Relaxed surfaces of BaNb3O6 (P63/mcm)

Miller indices refer to the conventional cell with roughly a = 5.1 Å, c = 13.6 Å. A slab's termination, or an adsorbate's site, needn't be the most stable one. Unless it was free, the lattice is the bulk crystal's, which may come from another functional.

A (0001) slab (4 Ba, 12 Nb and 24 O atoms), relaxed in r2SCAN:
40
Lattice="5.1105 0 0 0 8.8517 0 0 0 29.1015" pbc="T T F"
Ba 0.02 0 8.249
O 1.708 0 9.973
O 4.271 1.445 9.97
O 1.7 2.927 10.004
O 4.24 4.426 9.998
O 1.7 5.925 10.004
O 4.271 7.407 9.97
Nb 3.408 2.936 11.195
Nb 0.813 4.426 11.176
Nb 3.408 5.916 11.195
Nb 3.387 0 11.265
Nb 0.876 1.509 11.256
Nb 0.876 7.343 11.256
O 4.241 4.426 12.443
O 1.694 0 12.495
O 4.26 1.482 12.476
O 1.715 2.982 12.46
O 1.715 5.87 12.46
O 4.26 7.37 12.476
Ba 2.586 4.426 14.535
Ba 5.08 0 14.566
O 0.84 1.444 16.641
O 3.406 2.944 16.625
O 0.861 4.426 16.606
O 3.406 5.908 16.625
O 0.84 7.407 16.641
O 3.425 0 16.658
Nb 1.679 2.917 17.846
Nb 4.279 4.426 17.836
Nb 1.679 5.935 17.846
Nb 1.743 0 17.925
Nb 4.258 1.49 17.906
Nb 4.258 7.361 17.906
O 3.426 0 19.104
O 0.855 1.499 19.098
O 3.395 2.981 19.131
O 0.847 4.426 19.129
O 3.395 5.871 19.131
O 0.855 7.353 19.098
Ba 2.535 4.426 20.852

A (0001) slab with Ba beyond the crystal's formula (3 Ba, 6 Nb and 12 O atoms), relaxed in r2SCAN:
21
Lattice="5.1105 0 0 -2.5553 4.4258 0 0 0 29.1015" pbc="T T F"
Ba 0 0 8.139
O 1.699 0 9.945
O -0.849 1.471 9.945
O 1.706 2.955 9.945
Nb 3.388 0 11.23
Nb 0.861 1.492 11.23
Nb -1.694 2.934 11.23
O 1.695 0 12.473
O -0.847 1.468 12.473
O 1.708 2.958 12.473
Ba 0 0 14.551
O 3.416 0 16.628
O 0.847 1.468 16.628
O -1.708 2.958 16.628
Nb 1.723 0 17.872
Nb -0.861 1.492 17.872
Nb 1.694 2.934 17.872
O 3.412 0 19.156
O 0.849 1.471 19.156
O -1.706 2.955 19.156
Ba 0 0 20.963
